Relaxed point defects in La6MoO12 (R-3)

Each is one defect in a periodic cell, named by the atoms that it adds and removes. Nearby atoms may have rearranged, and its site needn't be the most stable one. Unless it was free, the lattice is the bulk crystal's, which may come from another functional.

Mo in place of one La atom (La17Mo4O36, charge +2, atomic moments summing to 0.9 μB), loosely relaxed in r2SCAN:
57
Lattice="0 0 -9.9385 5.1469 -8.9146 0 -5.1469 -8.9146 0" pbc="T T T"
La 0.834 -14.173 -9.73
La -2.389 -11.478 -9.747
La 1.579 -10.012 -9.741
O -0.774 -9.872 -9.269
O -1.375 -13.584 -9.218
O 2.188 -12.201 -9.221
O 0.543 -1.624 -8.862
O 3.542 -8.626 -8.842
O -3.93 -7.746 -8.807
O -1.137 -7.189 -7.681
O 1.581 -6.305 -7.714
O -0.522 -4.41 -7.691
O 0.763 -13.944 -7.328
O -2.151 -11.543 -7.271
O 1.332 -10.202 -7.333
La -1.592 -13.739 -6.806
La 2.377 -12.321 -6.823
La -0.839 -9.587 -6.772
Mo -0.004 -5.937 -6.652
La -3.507 -7.058 -6.568
La 2.723 -8.534 -6.545
La 0.808 -2.255 -6.47
O 3.753 -10.624 -5.863
O -0.794 -15.843 -5.839
O -3.03 -9.165 -5.779
O 0.525 -7.515 -5.609
O -1.647 -5.644 -5.57
O 1.066 -4.744 -5.597
O 1.353 -12.269 -4.441
O -1.261 -13.746 -4.314
O -0.46 -10.173 -4.305
O 3.118 -8.423 -4.085
O 0.849 -2.102 -4.012
Mo -1.026 -15.625 -3.907
O 0.682 -15.981 -3.523
La 3.746 -10.69 -3.471
La -2.718 -9.434 -3.428
Mo 0.176 -11.685 -3.155
La 0.788 -8.142 -3.211
La 1.649 -4.186 -3.193
La -2.479 -5.46 -3.115
O -1.444 -7.567 -2.742
O 2.552 -6.387 -2.698
O -0.88 -3.903 -2.67
O -1.603 -11.556 -2.433
O 1.268 -10.478 -2.308
O 0.597 -13.077 -2.05
O 4.113 -10.116 -1.053
O -3.504 -9.297 -1.029
O -0.411 -16.276 -0.865
O 0.789 -7.928 -0.815
O 1.395 -4.318 -0.82
O -2.161 -5.608 -0.739
La -1.554 -7.793 -0.175
La 2.475 -6.404 -0.216
La -0.801 -3.68 -0.206
Mo -5.104 -8.927 -0.011
